Relaxed point defects in MgBe4Te5 (I-4m2)

Each is one defect in a periodic cell, named by the atoms that it adds and removes. Nearby atoms may have rearranged, and its site needn't be the most stable one. Unless it was free, the lattice is the bulk crystal's, which may come from another functional.

One interstitial Mg atom (Be72Mg19Te90, charge +2), relaxed in r2SCAN+rVV10:
181
Lattice="-12.1905 -12.1905 0 -2.0318 -10.1588 14.7561 -16.254 8.127 0" pbc="T T T"
Mg -16.272 -8.122 0.01
Mg -12.193 -8.117 0.011
Mg -24.374 -4.061 -0.001
Mg -20.325 -4.07 -0.001
Mg -16.268 -4.066 0.011
Mg -12.193 -4.063 0.014
Mg -8.115 -4.06 0.008
Mg -24.371 -0.009 0.007
Mg -8.124 0.01 0.001
Mg -8.136 4.065 0.005
Te -16.256 -10.156 1.828
Te -12.184 -10.152 1.824
Te -24.376 -6.093 1.819
Te -20.322 -6.093 1.829
Te -16.255 -6.094 1.835
Te -12.188 -6.093 1.834
Te -8.13 -6.1 1.822
Te -24.382 -2.036 1.832
Te -20.324 -2.041 1.825
Te -16.249 -2.033 1.828
Te -12.19 -2.028 1.83
Te -8.135 -2.022 1.823
Te -4.067 -2.029 1.815
Te -20.319 2.023 1.814
Te -16.248 2.028 1.814
Te -12.183 2.028 1.819
Te -8.13 2.032 1.831
Te -16.249 6.1 1.814
Be -18.288 -10.144 3.202
Be -14.219 -10.119 3.185
Be -10.156 -10.143 3.205
Be -26.403 -6.067 3.183
Be -22.348 -6.097 3.207
Be -18.29 -6.097 3.203
Be -14.222 -6.09 3.206
Be -10.158 -6.091 3.21
Be -6.1 -6.123 3.182
Be -18.287 -2.07 3.183
Be -22.35 -2.047 3.205
Be -14.22 -2.043 3.205
Be -10.162 -2.028 3.211
Be -6.103 -2.003 3.182
Be -2.03 -1.952 3.153
Be -18.283 1.952 3.154
Be -14.211 2.003 3.182
Be -10.157 2.032 3.211
Te -2.034 -4.063 4.522
Te -18.29 -12.184 4.595
Te -14.222 -12.162 4.58
Te -10.154 -12.183 4.596
Te -26.353 -8.128 4.555
Te -22.336 -8.126 4.603
Te -18.282 -8.123 4.598
Te -14.223 -8.117 4.601
Te -10.158 -8.12 4.6
Te -6.1 -8.132 4.596
Te -22.349 -4.07 4.601
Te -18.286 -4.071 4.601
Te -14.227 -4.064 4.6
Te -10.17 -4.061 4.602
Te -6.156 -4.062 4.553
Te -18.288 -0.028 4.581
Te -14.219 -0.004 4.599
Te -10.157 0.001 4.604
Be -16.249 -12.128 5.947
Be -12.195 -12.128 5.946
Be -28.318 -8.126 5.898
Be -4.191 -4.063 5.898
Be -20.313 -0.061 5.947
Be -16.261 -0.06 5.947
Be -20.32 -12.183 5.995
Be -24.346 -8.127 6.002
Be -20.306 -8.125 5.992
Be -16.254 -8.115 5.984
Be -12.191 -8.113 5.982
Be -8.132 -8.131 5.99
Be -24.374 -4.059 5.99
Be -20.316 -4.076 5.984
Be -16.255 -4.075 5.984
Be -12.2 -4.065 5.991
Be -8.16 -4.064 6.001
Be -12.185 -0.007 5.994
Mg -14.223 -16.253 7.378
Te -16.286 -14.189 7.378
Te -12.158 -14.188 7.379
Te -24.37 -10.159 7.378
Te -20.317 -10.157 7.378
Te -8.126 -10.158 7.375
Te -16.256 -10.149 7.379
Te -12.189 -10.147 7.377
Te -24.369 -6.094 7.377
Te -20.318 -6.096 7.378
Te -16.253 -6.095 7.379
Te -12.189 -6.094 7.375
Te -8.139 -6.097 7.378
Te -4.098 -6.127 7.379
Te -20.319 -2.042 7.378
Te -16.254 -2.04 7.378
Te -12.189 -2.033 7.377
Te -8.137 -2.032 7.377
Te -16.222 2.002 7.38
Be -18.347 -14.229 8.813
Be -10.096 -14.227 8.812
Be -26.35 -10.155 8.812
Be -22.337 -10.162 8.776
Be -18.292 -10.156 8.766
Be -10.152 -10.153 8.764
Be -6.1 -10.164 8.765
Be -14.222 -10.123 8.755
Be -22.336 -6.097 8.775
Be -18.285 -6.105 8.762
Be -14.221 -6.086 8.761
Be -10.171 -6.095 8.775
Be -6.158 -6.091 8.812
Be -18.285 -2.066 8.756
Be -14.215 -2.038 8.764
Be -10.168 -2.032 8.776
Be -14.222 -14.096 8.863
Be -2.033 -6.22 8.861
Te -18.314 -16.255 10.177
Te -14.222 -16.254 10.235
Te -26.409 -12.197 10.158
Te -22.35 -12.192 10.157
Te -18.291 -12.188 10.16
Te -10.153 -12.185 10.159
Te -14.223 -12.128 10.202
Te -26.385 -8.128 10.175
Te -22.339 -8.13 10.155
Te -18.281 -8.132 10.154
Te -14.223 -8.113 10.152
Te -10.165 -8.129 10.153
Te -6.102 -8.133 10.159
Te -22.344 -4.063 10.155
Te -18.282 -4.077 10.153
Te -14.226 -4.06 10.154
Te -10.169 -4.063 10.155
Te -18.286 -0.06 10.201
Be -20.308 -8.131 11.548
Be -16.253 -8.125 11.548
Be -12.193 -8.121 11.549
Be -20.313 -4.066 11.545
Be -16.251 -4.066 11.549
Be -20.357 -16.257 11.574
Be -16.333 -16.257 11.605
Be -12.11 -16.252 11.604
Be -28.417 -12.197 11.575
Be -24.37 -12.193 11.556
Be -20.328 -12.196 11.556
Be -16.282 -12.186 11.576
Be -12.162 -12.18 11.575
Be -8.113 -12.189 11.552
Be -24.342 -8.127 11.572
Be -8.142 -8.128 11.552
Be -4.092 -8.135 11.574
Be -12.198 -4.063 11.55
Te -16.263 -18.292 12.943
Te -12.187 -18.288 12.941
Te -24.383 -14.222 12.924
Te -20.324 -14.223 12.932
Te -16.262 -14.222 12.942
Te -12.186 -14.216 12.942
Te -8.122 -14.217 12.929
Te -24.379 -10.163 12.929
Te -20.317 -10.162 12.921
Te -16.256 -10.155 12.933
Te -12.184 -10.15 12.934
Te -8.132 -10.16 12.923
Te -4.073 -10.166 12.933
Te -20.313 -6.097 12.92
Te -16.25 -6.096 12.927
Te -12.19 -6.093 12.926
Te -8.139 -6.102 12.931
Te -16.248 -2.037 12.935
Mg -14.224 -22.338 14.749
Mg -22.345 -10.176 14.747
Mg -18.29 -10.17 14.75
Mg -22.34 -6.098 14.744
Mg -18.284 -6.095 14.742
Mg -14.219 -10.162 14.754
Mg -6.107 -10.149 14.752
Mg -14.219 -6.095 14.752

Te in place of one Mg atom (Be72Mg17Te91, charge +2), relaxed in r2SCAN+rVV10:
180
Lattice="-12.1905 -12.1905 0 -2.0318 -10.1588 14.7561 -16.254 8.127 0" pbc="T T T"
Te -12.193 -12.194 0.011
Mg -16.274 -8.105 0.002
Mg -8.109 -8.108 -0.001
Mg -24.327 -4.065 0.048
Mg -20.32 -4.064 0.003
Mg -8.134 -4.058 -0.001
Mg -4.083 -4.081 0.002
Mg -16.267 -4.046 -0.001
Mg -20.313 -0.004 0
Mg -8.129 0 0.005
Mg -12.175 4.04 0
Mg -8.131 4.062 0.003
Mg -4.117 0.001 0.051
Te -16.258 -10.143 1.835
Te -24.377 -6.112 1.833
Te -20.32 -6.095 1.827
Te -16.258 -6.081 1.826
Te -12.191 -6.108 1.842
Te -8.125 -6.089 1.829
Te -24.38 -2.019 1.834
Te -20.32 -2.032 1.828
Te -16.255 -2.016 1.83
Te -12.19 -2.047 1.83
Te -8.128 -2.032 1.829
Te -4.068 -2.046 1.837
Te -20.322 2.025 1.83
Te -16.255 2.043 1.842
Te -12.19 2.016 1.824
Te -8.129 2.031 1.829
Te -12.193 -9.992 1.976
Te -16.257 5.93 1.984
Be -18.304 -10.159 3.219
Be -22.333 -6.099 3.219
Be -18.289 -6.093 3.208
Be -14.236 -6.086 3.208
Be -10.147 -6.086 3.21
Be -6.097 -6.093 3.213
Be -22.335 -2.032 3.218
Be -18.286 -2.03 3.207
Be -14.223 -2.032 3.204
Be -10.16 -2.032 3.209
Be -6.114 -2.029 3.219
Be -18.299 2.026 3.209
Be -14.21 2.021 3.205
Be -10.16 2.024 3.209
Be -14.299 -10.165 3.276
Be -10.085 -10.165 3.275
Be -26.335 -6.089 3.274
Be -2.11 -2.024 3.279
Te -18.293 -12.19 4.604
Te -14.236 -12.189 4.634
Te -10.15 -12.19 4.63
Te -26.409 -8.144 4.616
Te -22.346 -8.132 4.598
Te -18.29 -8.126 4.598
Te -14.226 -8.112 4.618
Te -10.161 -8.112 4.622
Te -6.095 -8.126 4.601
Te -22.346 -4.065 4.601
Te -18.287 -4.062 4.596
Te -14.224 -4.063 4.6
Te -10.159 -4.063 4.604
Te -6.101 -4.06 4.601
Te -2.035 -4.076 4.621
Te -18.288 0.003 4.6
Te -14.225 0 4.599
Te -10.161 -0.003 4.6
Be -20.325 -12.193 5.994
Be -16.284 -12.191 6.013
Be -12.191 -12.19 6.016
Be -28.443 -8.12 6.005
Be -24.36 -8.125 5.998
Be -20.318 -8.137 5.989
Be -16.276 -8.139 5.999
Be -12.194 -8.129 6.011
Be -8.107 -8.128 6.003
Be -24.354 -4.066 6.008
Be -20.311 -4.069 5.985
Be -16.257 -4.069 5.982
Be -12.192 -4.063 5.987
Be -8.13 -4.058 5.993
Be -4.087 -4.052 6.003
Be -20.317 0.005 5.987
Be -16.255 0.005 5.983
Be -12.191 0 5.984
Te -16.262 -14.221 7.389
Te -12.189 -14.22 7.388
Te -24.384 -10.162 7.374
Te -20.319 -10.162 7.378
Te -16.264 -10.161 7.387
Te -12.191 -10.16 7.388
Te -8.124 -10.16 7.38
Te -24.377 -6.096 7.383
Te -20.317 -6.102 7.368
Te -16.254 -6.102 7.369
Te -12.188 -6.092 7.379
Te -8.131 -6.093 7.378
Te -4.066 -6.09 7.373
Te -20.316 -2.032 7.366
Te -16.252 -2.033 7.363
Te -12.19 -2.032 7.373
Te -8.132 -2.032 7.38
Te -16.253 2.036 7.373
Be -18.287 -6.124 8.747
Be -2.033 -6.07 8.749
Be -18.283 -2.034 8.739
Be -14.222 -2.033 8.744
Be -18.295 -14.22 8.772
Be -14.227 -14.217 8.771
Be -10.154 -14.222 8.772
Be -22.348 -10.161 8.763
Be -18.295 -10.167 8.772
Be -14.229 -10.165 8.771
Be -10.155 -10.161 8.773
Be -6.087 -10.161 8.751
Be -26.413 -10.139 8.755
Be -22.339 -6.119 8.758
Be -14.226 -6.118 8.755
Be -10.158 -6.097 8.771
Be -6.096 -6.076 8.756
Be -10.161 -2.031 8.766
Te -26.397 -12.191 10.132
Te -6.106 -8.129 10.139
Te -22.362 -4.068 10.136
Te -18.286 -4.075 10.123
Te -14.207 -4.066 10.133
Te -18.285 0.008 10.122
Te -18.292 -16.254 10.156
Te -14.225 -16.251 10.153
Te -22.349 -12.19 10.152
Te -18.29 -12.194 10.159
Te -14.224 -12.192 10.158
Te -10.16 -12.193 10.156
Te -26.412 -8.126 10.155
Te -22.349 -8.134 10.154
Te -18.287 -8.132 10.155
Te -14.222 -8.132 10.155
Te -10.158 -8.13 10.155
Te -10.159 -4.063 10.151
Be -16.258 -16.24 11.538
Be -12.191 -16.24 11.538
Be -24.37 -12.18 11.544
Be -20.318 -12.192 11.549
Be -16.257 -12.194 11.548
Be -12.193 -12.192 11.549
Be -8.134 -12.203 11.548
Be -28.448 -12.118 11.479
Be -24.379 -8.129 11.546
Be -20.317 -8.145 11.54
Be -16.253 -8.145 11.539
Be -12.189 -8.129 11.549
Be -8.134 -8.118 11.549
Be -4.053 -8.054 11.485
Be -20.309 -4.139 11.483
Be -16.258 -4.137 11.481
Be -12.181 -4.074 11.545
Be -20.322 -16.254 11.55
Te -4.227 -10.159 12.782
Te -16.082 -2.031 12.773
Te -16.27 -18.284 12.922
Te -12.176 -18.285 12.919
Te -24.391 -14.222 12.912
Te -20.33 -14.224 12.925
Te -16.264 -14.226 12.928
Te -12.195 -14.225 12.927
Te -8.134 -14.226 12.925
Te -24.374 -10.159 12.926
Te -20.316 -10.159 12.928
Te -16.246 -10.161 12.928
Te -12.18 -10.16 12.923
Te -8.119 -10.162 12.915
Te -20.334 -6.099 12.921
Te -16.243 -6.098 12.921
Te -12.188 -6.095 12.924
Te -8.135 -6.097 12.928
Mg -14.222 -18.231 14.704
Mg -18.288 -6.146 14.707
Mg -14.23 -14.226 14.751
Mg -18.28 -10.155 14.75
Mg -14.212 -10.178 14.753

One interstitial Be atom (Be73Mg18Te90, charge +2), relaxed in r2SCAN+rVV10:
181
Lattice="-12.1905 -12.1905 0 -2.0318 -10.1588 14.7561 -16.254 8.127 0" pbc="T T T"
Mg -16.259 -8.145 0.001
Mg -20.319 -4.049 0
Te -16.254 -10.201 1.824
Te -12.189 -10.154 1.825
Te -24.382 -6.098 1.827
Te -20.318 -6.077 1.828
Te -16.253 -6.114 1.826
Te -12.19 -6.095 1.824
Te -8.135 -6.097 1.816
Te -24.383 -2.038 1.826
Te -20.314 -1.995 1.826
Te -16.247 -2.048 1.824
Te -12.188 -2.031 1.824
Te -8.136 -2.024 1.817
Te -4.062 -2.006 1.838
Te -20.314 2.004 1.838
Te -16.24 2.022 1.814
Te -12.191 2.029 1.826
Te -8.13 2.045 1.826
Te -16.243 6.098 1.816
Be -4.071 -4.065 3.135
Be -10.159 -10.157 3.204
Be -18.297 -10.145 3.199
Be -14.212 -10.147 3.199
Be -6.17 -6.175 3.217
Be -26.399 -6.081 3.211
Be -22.349 -6.092 3.206
Be -18.285 -6.095 3.202
Be -14.222 -6.099 3.205
Be -10.172 -6.109 3.209
Be -22.358 -2.043 3.198
Be -18.27 -2.045 3.198
Be -14.217 -2.039 3.207
Be -10.172 -2.017 3.21
Be -1.953 -1.951 3.219
Be -6.171 -1.948 3.218
Be -18.204 1.95 3.218
Be -14.208 2.014 3.211
Be -10.162 2.037 3.207
Te -18.296 -12.167 4.618
Te -14.217 -12.168 4.618
Te -10.153 -12.184 4.6
Te -26.391 -8.129 4.588
Te -22.345 -8.125 4.594
Te -18.284 -8.126 4.595
Te -14.225 -8.129 4.596
Te -10.162 -8.13 4.601
Te -6.102 -8.148 4.616
Te -22.346 -4.06 4.595
Te -18.286 -4.063 4.593
Te -14.224 -4.067 4.595
Te -10.181 -4.063 4.589
Te -6.094 -4.061 4.594
Te -2.036 -4.064 4.594
Te -18.28 -0.023 4.618
Te -14.216 -0.007 4.601
Te -10.164 0.005 4.6
Be -20.34 -12.179 5.997
Be -16.256 -12.181 6
Be -12.17 -12.178 5.993
Be -24.357 -8.127 5.998
Be -20.316 -8.127 5.983
Be -16.255 -8.125 5.985
Be -12.196 -8.127 5.989
Be -8.146 -8.137 5.995
Be -24.374 -4.064 5.988
Be -20.315 -4.068 5.983
Be -16.254 -4.065 5.982
Be -12.214 -4.067 6.001
Be -20.318 -0.011 6.001
Be -16.232 -0.015 5.994
Be -12.189 -0.002 5.998
Be -28.279 -8.129 6.099
Be -8.298 -4.065 6.105
Be -4.064 -4.063 6.065
Te -16.253 -14.215 7.385
Te -12.189 -14.21 7.387
Te -24.375 -10.158 7.378
Te -20.318 -10.154 7.377
Te -16.257 -10.156 7.376
Te -12.19 -10.156 7.377
Te -8.13 -10.162 7.376
Te -24.376 -6.095 7.375
Te -20.313 -6.098 7.369
Te -16.253 -6.094 7.366
Te -12.198 -6.098 7.377
Te -8.133 -6.109 7.393
Te -4.065 -6.103 7.385
Te -20.316 -2.037 7.376
Te -16.252 -2.038 7.375
Te -12.194 -2.034 7.379
Te -8.132 -2.019 7.392
Te -16.248 2.017 7.389
Be -18.287 -14.233 8.781
Be -14.219 -14.227 8.783
Be -10.14 -14.223 8.77
Be -26.391 -10.163 8.777
Be -22.346 -10.163 8.767
Be -18.287 -10.164 8.764
Be -14.222 -10.159 8.765
Be -10.159 -10.155 8.764
Be -6.096 -10.158 8.76
Be -22.341 -6.096 8.757
Be -18.28 -6.097 8.752
Be -14.229 -6.099 8.766
Be -10.183 -6.092 8.779
Be -6.098 -6.092 8.784
Be -2.028 -6.09 8.779
Be -18.281 -2.032 8.762
Be -14.224 -2.039 8.767
Be -10.179 -2.035 8.782
Te -26.414 -12.197 10.149
Te -18.284 -12.197 10.15
Te -10.163 -12.191 10.144
Te -26.413 -8.126 10.149
Te -22.349 -8.126 10.146
Te -18.283 -8.127 10.141
Te -10.163 -8.126 10.15
Te -22.349 -4.065 10.146
Te -18.279 -4.068 10.141
Te -14.22 -4.067 10.149
Te -18.281 0.001 10.147
Te -18.288 -16.258 10.162
Te -14.225 -16.256 10.158
Te -22.35 -12.191 10.157
Te -14.223 -12.191 10.152
Te -14.222 -8.131 10.151
Te -6.096 -8.131 10.153
Te -10.162 -4.063 10.161
Be -12.188 -16.255 11.546
Be -28.441 -12.192 11.545
Be -24.385 -12.203 11.538
Be -20.314 -12.203 11.539
Be -16.253 -12.198 11.548
Be -12.191 -12.191 11.544
Be -8.129 -12.191 11.521
Be -24.379 -8.126 11.526
Be -20.312 -8.128 11.521
Be -16.252 -8.13 11.54
Be -12.194 -8.124 11.545
Be -8.134 -8.117 11.537
Be -4.058 -8.116 11.535
Be -20.31 -4.068 11.519
Be -16.249 -4.067 11.539
Be -20.323 -16.256 11.556
Be -16.256 -16.258 11.556
Be -12.195 -4.063 11.55
Te -16.259 -18.293 12.928
Te -12.204 -18.286 12.919
Te -24.381 -14.218 12.927
Te -20.318 -14.219 12.928
Te -16.258 -14.227 12.926
Te -12.207 -14.223 12.919
Te -8.152 -14.22 12.91
Te -24.412 -10.152 12.905
Te -20.286 -10.152 12.906
Te -16.242 -10.161 12.917
Te -12.202 -10.16 12.918
Te -8.158 -10.168 12.903
Te -4.036 -10.168 12.899
Te -20.293 -6.098 12.911
Te -16.239 -6.098 12.919
Te -12.19 -6.094 12.922
Te -8.132 -6.101 12.928
Te -16.245 -2.035 12.917
Mg -22.35 -10.261 14.633
Mg -6.096 -10.061 14.63
Mg -30.46 -14.206 14.746
Mg -10.18 -14.219 14.743
Mg -26.431 -10.177 14.749
Mg -18.264 -10.186 14.747
Mg -10.178 -10.134 14.749
Mg -22.349 -6.096 14.656
Mg -18.263 -6.098 14.742
Mg -22.356 -18.268 14.754
Mg -14.229 -18.281 14.75
Mg -26.41 -14.229 14.75
Mg -18.285 -14.242 14.754
Mg -14.233 -14.222 14.754
Mg -14.222 -10.159 14.752
Mg -14.214 -6.097 14.753
